Relaxed point defects in BaV8O21 (P-1)

Each is one defect in a periodic cell, named by the atoms that it adds and removes. Nearby atoms may have rearranged, and its site needn't be the most stable one. Unless it was free, the lattice is the bulk crystal's, which may come from another functional.

One O vacancy (Ba4O83V32, charge +2), loosely relaxed in r2SCAN:
119
Lattice="5.3389 -7.5498 -0.042 8.8774 7.5306 0.0558 0.0222 0.1539 14.8625" pbc="T T T"
O 3.56 -0.035 0.02
O 14.176 -0.04 0.032
O 7.097 -2.928 0.434
O 10.653 -2.927 0.441
O 3.551 -2.949 0.462
O 8.854 4.579 0.488
O 7.094 -5.812 0.71
O 5.325 1.74 0.715
O 8.856 1.747 0.696
O 12.422 1.751 0.726
V 5.313 -2.863 1.034
V 5.322 -6.195 1.115
V 8.875 -2.846 1.07
V 7.09 1.37 1.106
V 10.646 1.387 1.115
V 7.087 4.677 1.067
V 10.637 4.702 1.076
V 3.535 1.339 1.154
O 5.336 -4.323 2.057
O 8.888 -4.341 2.059
O 1.747 -1.66 2.093
O 5.325 -1.68 2.12
O 8.872 -1.68 2.148
O 7.089 3.203 2.086
O 10.631 3.202 2.09
O 7.094 5.852 2.162
O 7.089 0.606 2.523
O 10.678 0.637 2.543
O 5.292 -6.876 2.581
O 3.594 0.663 2.622
O 7.16 -5.002 3.846
O 5.391 2.391 3.822
O 12.477 2.41 3.834
O 8.911 2.545 3.881
V 5.497 -4.642 4.006
V 3.728 2.905 4.024
V 7.252 2.917 4.045
V 10.822 2.927 4.013
O 5.425 -3.153 4.642
O 9.123 -3.191 4.644
Ba 5.377 -0.386 4.633
Ba 12.361 -0.377 4.636
O 7.162 4.406 4.674
O 10.87 4.381 4.675
O 5.292 -5.741 5.564
O 3.603 1.784 5.59
O 7.057 1.812 5.608
O 10.685 1.803 5.583
O 3.758 -1.309 6.659
O 8.71 6.266 6.667
O 7.051 -1.307 6.803
O 10.725 -1.331 6.826
O 3.581 -4.281 7.034
O 7.108 -4.255 6.959
O 8.849 3.314 6.971
V 5.35 -4.915 7.099
V 3.541 2.634 7.103
V 7.105 2.639 7.141
V 10.64 2.684 7.078
O 5.334 3.254 7.111
V 3.585 -2.453 7.779
O 10.652 4.557 7.768
V 8.855 5.118 7.785
O 8.885 -3.099 7.876
V 7.118 -2.484 7.893
V 10.655 -2.502 7.922
O 5.368 -3.092 8.024
O 7.096 4.474 8.05
O 5.41 -6.061 8.231
O 10.56 1.568 8.24
O 3.468 1.505 8.252
O 7.186 1.487 8.266
O 3.488 -1.636 9.321
O 8.974 5.94 9.337
O 7.384 -1.666 9.493
O 10.383 -1.676 9.518
O 3.338 -4.24 10.16
Ba 1.819 0.577 10.231
Ba 8.908 0.605 10.22
O 9.004 3.35 10.187
O 7.123 -4.158 10.277
O 5.488 3.403 10.269
V 3.421 -2.806 10.848
V 6.87 -2.691 10.946
V 8.979 4.812 10.862
O 5.229 -2.403 10.98
V 5.61 4.834 10.987
O 1.769 -2.177 11.076
O 7.239 5.273 11.072
O 7.312 -0.83 12.128
O 10.487 -0.764 12.169
O 3.554 -0.546 12.267
O 8.931 7.012 12.322
O 7.116 -5.817 12.682
O 7.233 -3.173 12.726
O 3.537 -3.128 12.718
O 5.344 1.713 12.718
O 12.442 1.734 12.733
O 8.876 1.79 12.688
O 5.191 4.385 12.736
O 8.913 4.431 12.765
V 3.569 -4.618 13.743
V 7.146 -1.262 13.739
V 3.578 -1.236 13.732
V 10.651 -1.242 13.75
V 7.13 -4.64 13.773
V 5.318 2.891 13.781
V 8.888 2.967 13.783
V 8.883 6.319 13.786
O 5.357 -1.685 14.07
O 1.789 -1.636 14.115
O 7.094 5.872 14.111
O 8.895 -1.671 14.181
O 5.36 -4.482 14.301
O 7.095 3.079 14.319
O 3.552 3.006 14.371
O 10.661 3.043 14.353
O 7.111 0.18 14.696
O 10.668 0.183 14.737

One Ba vacancy (Ba3O84V32, charge -2), loosely relaxed in r2SCAN:
119
Lattice="5.3389 -7.5498 -0.042 8.8774 7.5306 0.0558 0.0222 0.1539 14.8625" pbc="T T T"
O 3.562 -0.013 0.026
O 7.117 -0.027 0.026
O 10.654 -0.014 0.022
O 14.201 -0.016 0.034
O 3.556 -2.925 0.514
O 7.104 -2.932 0.505
O 10.669 -2.93 0.516
O 8.871 4.599 0.549
O 7.112 -5.767 0.719
O 5.339 1.779 0.748
O 8.883 1.778 0.75
O 12.425 1.782 0.751
V 5.34 -6.185 1.078
V 5.326 -2.844 1.072
V 8.881 -2.836 1.087
V 3.554 1.35 1.127
V 7.11 1.351 1.127
V 10.662 1.372 1.141
V 7.099 4.703 1.12
V 10.649 4.727 1.116
O 5.333 -4.297 2.088
O 8.896 -4.311 2.087
O 1.761 -1.63 2.135
O 7.113 3.244 2.132
O 10.645 3.243 2.127
O 5.336 -1.66 2.167
O 8.881 -1.657 2.158
O 7.111 5.884 2.216
O 5.317 -6.835 2.572
O 3.606 0.693 2.616
O 7.102 0.694 2.615
O 10.703 0.694 2.618
O 7.174 -5.011 3.84
O 5.403 2.403 3.826
O 12.482 2.412 3.837
O 8.932 2.521 3.894
V 5.511 -4.67 4.007
V 3.735 2.88 4.037
V 7.268 2.883 4.044
V 10.829 2.902 4.025
O 5.426 -3.182 4.65
Ba 5.346 -0.376 4.641
Ba 12.45 -0.369 4.642
O 9.11 -3.219 4.673
O 7.186 4.37 4.687
O 10.863 4.353 4.701
O 5.288 -5.795 5.514
O 3.616 1.73 5.555
O 10.704 1.745 5.581
O 7.073 1.752 5.588
O 3.73 -1.375 6.584
O 7.039 -1.394 6.6
O 10.779 -1.381 6.604
O 8.78 6.221 6.612
O 8.879 3.244 6.943
O 7.12 -4.358 6.964
O 3.562 -4.35 7.013
V 5.345 -4.979 7.088
V 3.553 2.582 7.102
V 7.119 2.597 7.123
V 10.653 2.616 7.091
O 5.356 3.198 7.054
V 3.594 -2.492 7.749
O 8.903 -3.091 7.804
V 7.116 -2.509 7.769
V 10.69 -2.504 7.767
O 10.659 4.479 7.792
V 8.886 5.077 7.753
O 5.357 -3.151 7.91
O 7.122 4.409 7.932
O 5.318 -6.139 8.168
O 3.572 1.451 8.213
O 7.206 1.459 8.268
O 10.537 1.498 8.255
O 3.561 -1.647 9.244
O 7.176 -1.609 9.266
O 10.653 -1.626 9.268
O 8.896 5.87 9.28
O 7.054 -4.179 10.102
O 3.363 -4.174 10.165
O 5.185 3.34 10.215
Ba 8.902 0.51 10.251
O 8.817 3.316 10.259
V 6.977 -2.752 10.817
V 10.55 -2.76 10.847
V 3.397 -2.704 10.8
V 8.761 4.834 10.839
O 5.308 -2.383 10.995
O 1.724 -2.293 11.037
O 8.884 -2.26 11.027
O 7.079 5.181 11.047
O 3.591 -0.541 12.268
O 7.16 -0.546 12.279
O 10.64 -0.547 12.288
O 8.846 6.979 12.32
O 7.12 -5.775 12.729
O 8.892 1.809 12.725
O 3.572 -3.073 12.76
O 7.146 -3.101 12.752
O 5.387 1.782 12.759
O 12.444 1.793 12.759
O 5.35 4.447 12.813
O 8.885 4.452 12.818
V 7.131 -1.259 13.735
V 3.578 -1.24 13.702
V 3.582 -4.553 13.762
V 7.138 -4.579 13.77
V 10.685 -1.24 13.754
V 5.352 2.964 13.819
V 8.903 2.993 13.82
V 8.895 6.301 13.766
O 1.797 -1.609 14.13
O 5.365 -1.634 14.137
O 8.91 -1.649 14.153
O 7.119 5.907 14.197
O 5.356 -4.459 14.361
O 3.576 3.062 14.395
O 7.133 3.078 14.414
O 10.668 3.076 14.395

One interstitial Ba atom (Ba5O84V32, charge +2), loosely relaxed in r2SCAN:
121
Lattice="5.3389 -7.5498 -0.042 8.8774 7.5306 0.0558 0.0222 0.1539 14.8625" pbc="T T T"
O 0.016 0.004 0.022
O 3.562 -0.01 0.044
O 10.656 -0.02 0.033
O 3.554 -2.928 0.507
O 7.108 -2.906 0.481
O 10.666 -2.887 0.501
O 8.882 4.634 0.554
O 7.109 -5.718 0.675
O 5.341 1.832 0.716
O 8.877 1.782 0.747
O 12.433 1.759 0.771
V 3.554 1.412 1.039
V 5.35 -6.171 1.076
V 5.338 -2.835 1.053
V 8.885 -2.774 1.064
V 10.654 1.325 1.137
V 7.1 1.383 1.111
V 7.094 4.742 1.108
V 10.654 4.694 1.124
O 5.317 -4.29 2.075
O 8.896 -4.216 2.069
O 5.317 -1.651 2.149
O 8.862 -1.586 2.149
O 10.651 3.219 2.138
O 7.122 3.275 2.121
O 1.829 -1.68 2.192
O 7.113 5.916 2.211
O 5.402 -6.812 2.579
O 7.106 0.724 2.602
O 10.652 0.659 2.644
O 3.561 0.885 2.588
O 7.167 -4.968 3.82
O 12.469 2.334 3.847
O 5.414 2.547 3.848
O 8.928 2.407 3.862
V 5.513 -4.672 3.973
V 10.825 2.807 4.013
V 3.749 2.922 3.998
V 7.277 2.915 4.012
Ba 3.628 -1.045 4.261
O 5.357 -3.189 4.628
O 9.046 -3.149 4.626
Ba 8.661 -0.382 4.631
Ba 12.721 -0.41 4.656
O 10.863 4.286 4.682
O 7.301 4.388 4.683
O 5.33 -5.802 5.517
O 3.565 1.767 5.516
O 10.65 1.655 5.575
O 7.112 1.76 5.556
O 10.667 -1.373 6.496
O 7.082 -1.372 6.587
O 9.004 6.165 6.64
O 3.534 -1.414 6.782
O 7.101 -4.32 6.914
O 3.548 -4.432 7.046
O 5.331 3.187 7.037
O 8.89 3.214 6.961
V 5.346 -4.981 7.071
V 10.634 2.531 7.117
V 3.533 2.586 7.058
V 7.107 2.594 7.093
V 7.102 -2.508 7.742
V 10.671 -2.497 7.694
O 8.886 -3.109 7.775
O 7.116 4.459 7.833
V 8.915 5.03 7.792
O 5.338 -3.166 7.903
V 3.557 -2.582 7.894
O 10.653 4.338 7.956
O 5.439 -6.139 8.185
O 3.438 1.443 8.186
O 10.5 1.384 8.237
O 7.197 1.454 8.226
O 10.63 -1.664 9.202
O 7.145 -1.664 9.262
O 8.936 5.874 9.314
O 3.532 -1.663 9.361
O 7.06 -4.26 10.171
O 3.358 -4.247 10.168
Ba 1.809 0.509 10.233
O 5.13 3.303 10.228
O 8.764 3.287 10.234
Ba 8.84 0.514 10.267
V 6.963 -2.779 10.818
V 10.512 -2.779 10.808
V 3.386 -2.813 10.882
V 8.716 4.773 10.873
O 5.302 -2.445 10.998
O 8.858 -2.264 11.002
O 7.057 5.175 11.012
O 10.602 5.226 11.101
O 3.53 -0.537 12.278
O 7.118 -0.54 12.251
O 10.639 -0.513 12.261
O 8.927 7.01 12.32
O 7.125 -5.732 12.674
O 5.378 1.813 12.734
O 8.897 1.812 12.737
O 3.569 -3.093 12.782
O 7.144 -3.082 12.751
O 12.456 1.768 12.778
O 5.344 4.483 12.787
O 8.891 4.462 12.81
V 3.575 -1.253 13.724
V 7.12 -1.215 13.722
V 10.682 -1.243 13.699
V 3.579 -4.589 13.791
V 7.131 -4.547 13.758
V 5.366 2.993 13.795
V 8.908 2.993 13.824
V 8.901 6.314 13.779
O 5.347 -1.629 14.127
O 8.908 -1.607 14.122
O 1.807 -1.619 14.155
O 7.128 5.941 14.175
O 5.357 -4.453 14.356
O 3.572 3.081 14.383
O 7.139 3.115 14.397
O 10.673 3.072 14.42
O 7.115 0.159 14.861

One interstitial V atom (Ba4O84V33, charge +5), loosely relaxed in r2SCAN:
121
Lattice="5.3389 -7.5498 -0.042 8.8774 7.5306 0.0558 0.0222 0.1539 14.8625" pbc="T T T"
O 3.584 -0.014 0.119
O 7.082 0.065 0.054
O 10.646 0.077 0.078
O 14.182 -0.036 0.18
O 3.558 -2.887 0.484
O 7.132 -2.855 0.521
O 8.866 4.659 0.569
O 7.111 -5.73 0.698
O 5.334 1.885 0.744
O 12.426 1.867 0.707
O 8.879 1.829 0.793
V 5.325 -6.132 0.948
O 10.558 -2.661 0.851
V 5.314 -2.723 1.004
V 3.571 1.407 0.966
V 10.623 4.767 1.109
V 7.11 1.444 1.199
V 10.689 1.443 1.204
V 7.069 4.788 1.219
V 8.784 -2.697 1.323
O 5.401 -4.176 2.024
O 8.839 -4.192 2.112
O 1.803 -1.566 2.132
O 5.304 -1.517 2.069
O 10.67 3.307 2.129
O 7.125 3.289 2.166
O 7.254 5.929 2.33
O 5.145 -6.546 2.678
O 8.389 -1.744 2.731
O 7.081 0.795 2.68
O 10.885 0.784 2.675
O 3.675 0.937 2.681
O 7.137 -5.283 3.743
V 5.501 -5.045 3.664
O 9.051 2.411 3.823
O 3.692 -4.377 3.876
V 3.796 2.329 3.892
O 5.414 2.543 3.869
V 7.421 2.797 4.063
V 10.824 3.057 4.081
O 6.196 -2.983 4.235
Ba 3.626 -1.344 4.162
V 7.661 -2.232 4.431
O 8.756 -3.474 4.65
O 7.363 4.276 4.724
Ba 12.405 -0.495 4.777
O 10.485 4.489 4.752
O 5.231 -5.673 5.388
O 3.628 1.557 5.486
O 7.16 1.702 5.549
O 10.876 1.855 5.526
O 7.472 -1.554 6.112
O 10.676 -1.522 6.577
O 3.573 -1.317 6.725
O 8.882 6.161 6.674
O 7.168 -4.395 6.865
V 5.357 -4.93 6.993
O 3.624 -4.287 7.04
O 5.346 3.066 7.044
O 8.941 3.181 7.003
V 3.602 2.484 7.065
V 7.172 2.508 7.093
V 10.703 2.612 7.115
V 7.235 -2.534 7.585
O 5.467 -3.057 7.688
O 8.904 -3.257 7.828
V 10.725 -2.601 7.78
V 3.603 -2.479 7.841
V 8.91 5.019 7.81
O 7.138 4.348 7.906
O 10.699 4.437 7.923
O 5.398 -6.113 8.075
O 3.483 1.374 8.207
O 7.259 1.354 8.208
O 10.681 1.419 8.189
O 7.225 -1.675 9.028
O 10.651 -1.702 9.251
O 3.588 -1.578 9.315
O 8.91 5.89 9.329
O 3.475 -4.153 10.093
O 7.037 -4.211 10.172
Ba 1.718 0.543 10.217
Ba 8.987 0.565 10.245
O 8.817 3.308 10.206
O 5.105 3.318 10.292
V 3.447 -2.728 10.819
V 7.015 -2.725 10.803
V 10.516 -2.768 10.872
V 8.733 4.786 10.851
O 1.767 -2.28 11.02
O 5.373 -2.286 10.956
O 8.84 -2.197 10.986
O 7.06 5.13 11.054
O 3.526 -0.468 12.287
O 7.229 -0.478 12.303
O 10.603 -0.48 12.35
O 8.845 7.069 12.381
O 7.146 -5.723 12.653
O 7.15 -3.081 12.749
O 3.619 -3.027 12.749
O 5.433 1.816 12.728
O 12.369 1.829 12.733
O 8.858 1.867 12.781
O 8.891 4.527 12.828
O 5.281 4.508 12.873
V 7.147 -4.538 13.732
V 3.573 -1.305 13.655
V 8.84 6.207 13.737
V 3.534 -4.546 13.759
V 10.635 -1.152 13.813
V 7.162 -1.129 13.777
V 5.379 2.985 13.793
V 8.875 3.018 13.889
O 5.357 -1.576 14.111
O 1.793 -1.53 14.149
O 5.362 -4.527 14.349
O 8.896 -1.577 14.272
O 7.085 5.958 14.269
O 3.577 3.004 14.424
O 7.114 3.205 14.438
O 10.659 3.172 14.394

O in place of one Ba atom (Ba3O85V32, charge +2, atomic moments summing to 1.7 μB), loosely relaxed in r2SCAN:
120
Lattice="5.3389 -7.5498 -0.042 8.8774 7.5306 0.0558 0.0222 0.1539 14.8625" pbc="T T T"
O 14.161 -0.054 0.027
O 3.582 -0.042 0.01
O 7.095 -2.82 0.441
O 3.539 -2.951 0.483
O 10.653 -2.956 0.469
O 8.847 4.589 0.515
O 7.099 -5.82 0.686
O 5.343 1.755 0.721
O 8.847 1.773 0.7
O 12.412 1.776 0.723
V 7.084 4.74 1.041
V 5.316 -6.233 1.064
V 8.9 -2.861 1.085
V 5.276 -2.843 1.058
V 3.539 1.302 1.117
V 10.653 1.393 1.118
V 10.627 4.728 1.085
V 7.102 1.561 1.226
O 5.364 -4.3 2.06
O 8.854 -4.335 2.072
O 5.288 -1.664 2.148
O 8.921 -1.681 2.15
O 1.748 -1.627 2.094
O 7.096 3.243 2.118
O 10.632 3.237 2.102
O 7.07 5.893 2.156
O 5.278 -6.86 2.561
O 3.609 0.665 2.608
O 7.116 0.681 2.576
O 10.677 0.701 2.581
O 5.396 2.398 3.832
O 12.495 2.396 3.843
O 7.138 -5.099 3.851
O 8.92 2.582 3.897
V 5.493 -4.67 3.957
V 3.711 2.839 4.031
V 10.83 2.929 4.004
V 7.252 2.912 4.089
O 5.459 -3.198 4.635
Ba 5.376 -0.395 4.638
Ba 12.35 -0.391 4.612
O 9.051 -3.268 4.68
O 7.142 4.395 4.73
O 10.893 4.375 4.679
O 5.289 -5.759 5.622
O 3.61 1.702 5.571
O 7.094 1.775 5.608
O 10.706 1.797 5.575
O 8.759 6.272 6.602
O 7.074 -1.364 6.748
O 10.711 -1.363 6.697
O 3.806 -1.325 6.65
O 8.891 3.307 6.946
O 7.093 -4.357 7.014
O 3.611 -4.288 7.027
V 5.35 -4.918 7.094
V 3.588 2.559 7.095
V 7.146 2.624 7.137
V 10.657 2.687 7.061
O 5.365 3.202 7.069
V 8.893 5.136 7.736
O 8.892 -3.145 7.849
V 10.684 -2.527 7.807
V 3.605 -2.441 7.793
O 10.682 4.563 7.77
V 7.154 -2.524 7.854
O 7.124 4.469 7.945
O 5.392 -3.157 7.992
O 3.575 1.442 8.222
O 10.6 1.565 8.221
O 5.389 -6.12 8.335
O 7.266 1.488 8.273
O 3.611 -1.619 9.31
O 8.899 5.962 9.274
O 7.277 -1.707 9.443
O 10.504 -1.704 9.371
O 6.127 -5.846 9.808
O 6.877 -4.895 9.844
O 3.294 -4.149 10.154
Ba 9.048 0.651 10.209
O 5.59 3.272 10.196
O 8.915 3.419 10.171
V 3.378 -2.698 10.824
V 8.87 4.914 10.785
V 5.48 4.701 10.893
O 8.839 -2.618 10.977
O 5.344 -2.506 10.974
O 1.731 -2.2 11.053
O 7.131 5.261 11.076
V 6.957 -2.21 11.216
O 7.087 -0.732 12.169
O 3.636 -0.581 12.227
O 10.554 -0.578 12.236
O 8.854 7.019 12.285
O 7.184 -3.275 12.636
O 3.571 -3.08 12.733
O 5.385 1.735 12.74
O 8.853 1.834 12.674
O 12.418 1.781 12.72
O 5.259 4.414 12.748
O 1.776 1.608 12.771
O 8.891 4.484 12.776
V 7.131 -4.731 13.748
V 3.572 -4.583 13.739
V 3.567 -1.26 13.674
V 10.652 -1.212 13.729
V 8.884 6.298 13.709
V 5.327 2.921 13.789
V 8.886 3.01 13.773
V 7.121 -1.216 13.945
O 5.358 -1.672 14.127
O 8.887 -1.672 14.137
O 1.789 -1.593 14.095
O 7.083 5.908 14.138
O 5.367 -4.492 14.305
O 3.551 3.013 14.361
O 7.107 3.122 14.356
O 10.654 3.076 14.353
O 7.128 0.21 14.751
O 10.644 0.161 14.826

O in place of one Ba atom (Ba3O85V32, charge -2), loosely relaxed in r2SCAN:
120
Lattice="5.3389 -7.5498 -0.042 8.8774 7.5306 0.0558 0.0222 0.1539 14.8625" pbc="T T T"
O 3.569 -0.023 0.036
O 7.124 -0.025 0.014
O 10.656 -0.015 0.01
O 8.868 7.52 0.095
O 3.562 -2.932 0.517
O 7.107 -2.938 0.501
O 10.675 -2.929 0.509
O 8.879 4.593 0.547
O 7.119 -5.768 0.715
O 5.35 1.778 0.739
O 8.89 1.774 0.742
O 12.429 1.776 0.743
V 5.352 -6.194 1.074
V 5.331 -2.852 1.083
V 8.885 -2.842 1.087
V 3.561 1.338 1.119
V 7.113 1.352 1.125
V 10.67 1.374 1.14
V 7.107 4.696 1.116
V 10.656 4.721 1.119
O 5.333 -4.299 2.102
O 8.906 -4.311 2.086
O 1.766 -1.638 2.142
O 7.119 3.236 2.13
O 10.647 3.23 2.125
O 5.343 -1.668 2.178
O 8.882 -1.656 2.152
O 7.118 5.877 2.213
O 5.327 -6.821 2.583
O 3.616 0.695 2.616
O 7.102 0.687 2.608
O 10.707 0.685 2.61
O 7.18 -5.032 3.835
O 5.411 2.385 3.824
O 12.474 2.385 3.842
O 8.931 2.492 3.89
V 5.51 -4.728 4.019
V 3.74 2.86 4.037
V 7.267 2.862 4.046
V 10.821 2.878 4.027
Ba 5.344 -0.397 4.637
Ba 12.446 -0.387 4.632
O 5.408 -3.269 4.741
O 9.117 -3.235 4.666
O 10.854 4.332 4.703
O 7.193 4.351 4.688
O 5.3 -5.866 5.521
O 3.621 1.723 5.559
O 7.07 1.741 5.593
O 10.702 1.731 5.586
O 10.787 -1.375 6.605
O 3.679 -1.315 6.572
O 7.091 -1.325 6.588
O 8.763 6.243 6.634
O 7.137 -4.291 6.912
O 8.881 3.234 6.946
V 5.363 -4.889 7.016
O 3.561 -4.317 6.992
V 3.549 2.604 7.095
V 7.12 2.592 7.125
V 10.664 2.622 7.088
O 5.356 3.195 7.064
V 3.581 -2.452 7.724
V 7.131 -2.455 7.747
V 8.884 5.07 7.748
O 5.364 -3.059 7.845
O 8.912 -3.066 7.812
V 10.694 -2.498 7.769
O 10.658 4.486 7.775
O 7.121 4.403 7.929
O 3.516 1.488 8.22
O 5.413 -5.981 8.284
O 7.21 1.455 8.272
O 10.574 1.513 8.265
O 3.541 -1.625 9.226
O 7.191 -1.57 9.256
O 10.672 -1.614 9.269
O 8.905 5.825 9.283
O 5.543 -6.584 9.406
O 3.379 -4.156 10.145
O 7.062 -4.134 10.072
Ba 8.927 0.513 10.245
O 5.2 3.353 10.208
O 8.822 3.285 10.273
V 3.407 -2.687 10.783
V 6.984 -2.718 10.805
V 10.564 -2.749 10.844
V 8.775 4.809 10.842
O 5.309 -2.351 10.978
O 1.732 -2.292 11.034
O 8.895 -2.254 11.021
O 7.099 5.177 11.051
O 7.171 -0.557 12.272
O 10.647 -0.556 12.283
O 3.583 -0.53 12.27
O 8.873 6.998 12.325
O 7.124 -5.773 12.712
O 7.142 -3.105 12.743
O 5.399 1.778 12.75
O 8.9 1.812 12.728
O 3.582 -3.062 12.755
O 12.444 1.8 12.751
O 5.358 4.444 12.808
O 8.9 4.461 12.821
V 3.587 -1.253 13.691
V 7.139 -1.259 13.734
V 7.145 -4.582 13.758
V 3.588 -4.549 13.758
V 10.69 -1.24 13.754
V 5.359 2.961 13.811
V 8.91 2.994 13.824
V 8.903 6.294 13.755
O 8.913 -1.658 14.148
O 1.805 -1.606 14.136
O 5.366 -1.636 14.141
O 7.126 5.908 14.193
O 5.361 -4.47 14.361
O 3.584 3.05 14.387
O 7.141 3.083 14.412
O 10.676 3.08 14.393

O in place of one Ba atom (Ba3O85V32, charge +1, atomic moments summing to 0.8 μB), loosely relaxed in r2SCAN:
120
Lattice="5.3389 -7.5498 -0.042 8.8774 7.5306 0.0558 0.0222 0.1539 14.8625" pbc="T T T"
O 3.586 -0.038 0.005
O 8.862 7.495 0.082
O 3.554 -2.955 0.497
O 10.68 -2.958 0.499
O 7.111 -2.806 0.452
O 8.868 4.582 0.528
O 7.124 -5.795 0.691
O 5.368 1.75 0.715
O 8.867 1.759 0.705
O 12.428 1.77 0.725
V 5.352 -6.224 1.053
V 8.915 -2.854 1.089
V 5.294 -2.829 1.063
V 3.563 1.313 1.099
V 10.671 1.365 1.109
V 7.108 4.742 1.05
V 10.649 4.715 1.099
V 7.116 1.564 1.233
O 5.38 -4.282 2.061
O 8.875 -4.318 2.074
O 8.938 -1.67 2.15
O 1.77 -1.636 2.105
O 7.116 3.238 2.128
O 10.638 3.231 2.109
O 5.298 -1.647 2.153
O 7.11 5.887 2.176
O 5.31 -6.832 2.562
O 3.622 0.685 2.596
O 7.118 0.675 2.579
O 10.698 0.687 2.58
O 7.156 -5.085 3.839
O 5.399 2.404 3.83
O 12.502 2.411 3.833
V 5.503 -4.665 3.95
O 8.924 2.572 3.905
V 3.714 2.848 4.041
V 10.832 2.923 4.01
V 7.254 2.905 4.102
O 5.464 -3.192 4.624
Ba 5.348 -0.387 4.638
Ba 12.391 -0.385 4.609
O 9.051 -3.254 4.678
O 7.146 4.392 4.727
O 10.886 4.371 4.683
O 5.298 -5.757 5.581
O 3.61 1.72 5.581
O 7.076 1.772 5.613
O 10.712 1.784 5.566
O 3.783 -1.358 6.645
O 10.717 -1.373 6.624
O 8.784 6.241 6.596
O 7.038 -1.362 6.695
O 7.095 -4.355 7.028
O 3.593 -4.309 7.015
O 8.883 3.273 6.954
V 5.34 -4.93 7.074
V 3.576 2.586 7.109
V 7.125 2.621 7.148
V 10.652 2.661 7.066
O 5.352 3.209 7.077
V 8.885 5.112 7.744
V 3.589 -2.467 7.799
V 7.126 -2.496 7.833
V 10.68 -2.489 7.787
O 10.671 4.521 7.79
O 8.882 -3.107 7.86
O 7.12 4.457 7.922
O 5.37 -3.181 7.984
O 5.335 -6.164 8.236
O 3.553 1.472 8.243
O 10.592 1.534 8.22
O 7.221 1.485 8.289
O 3.613 -1.641 9.31
O 10.611 -1.609 9.295
O 8.894 5.936 9.27
O 7.159 -1.661 9.378
O 6.043 -5.922 9.854
O 6.82 -5.011 9.933
O 3.302 -4.181 10.163
Ba 9.041 0.651 10.212
O 5.336 3.339 10.156
O 8.794 3.382 10.19
V 10.586 -2.786 10.824
V 3.347 -2.721 10.826
V 8.742 4.885 10.798
O 5.384 -2.54 10.978
O 8.836 -2.469 10.986
O 1.71 -2.27 11.036
O 7.067 5.239 11.052
V 7.003 -2.19 11.192
O 7.08 -0.705 12.185
O 3.652 -0.589 12.224
O 10.578 -0.568 12.234
O 8.864 7.017 12.295
O 7.153 -3.251 12.675
O 3.584 -3.087 12.748
O 5.431 1.779 12.717
O 8.869 1.831 12.685
O 12.453 1.776 12.727
O 1.797 1.639 12.763
O 5.349 4.443 12.787
O 8.884 4.482 12.791
V 7.153 -4.693 13.738
V 3.585 -1.27 13.67
V 10.675 -1.238 13.708
V 8.908 6.285 13.712
V 3.599 -4.592 13.751
V 5.363 2.952 13.783
V 8.905 3.004 13.788
V 7.138 -1.22 13.929
O 5.361 -1.665 14.136
O 8.913 -1.678 14.122
O 1.805 -1.601 14.101
O 7.112 5.929 14.169
O 5.378 -4.496 14.329
O 3.58 3.022 14.366
O 7.138 3.126 14.384
O 10.671 3.071 14.358
O 10.66 0.139 14.833
O 7.152 0.195 14.758
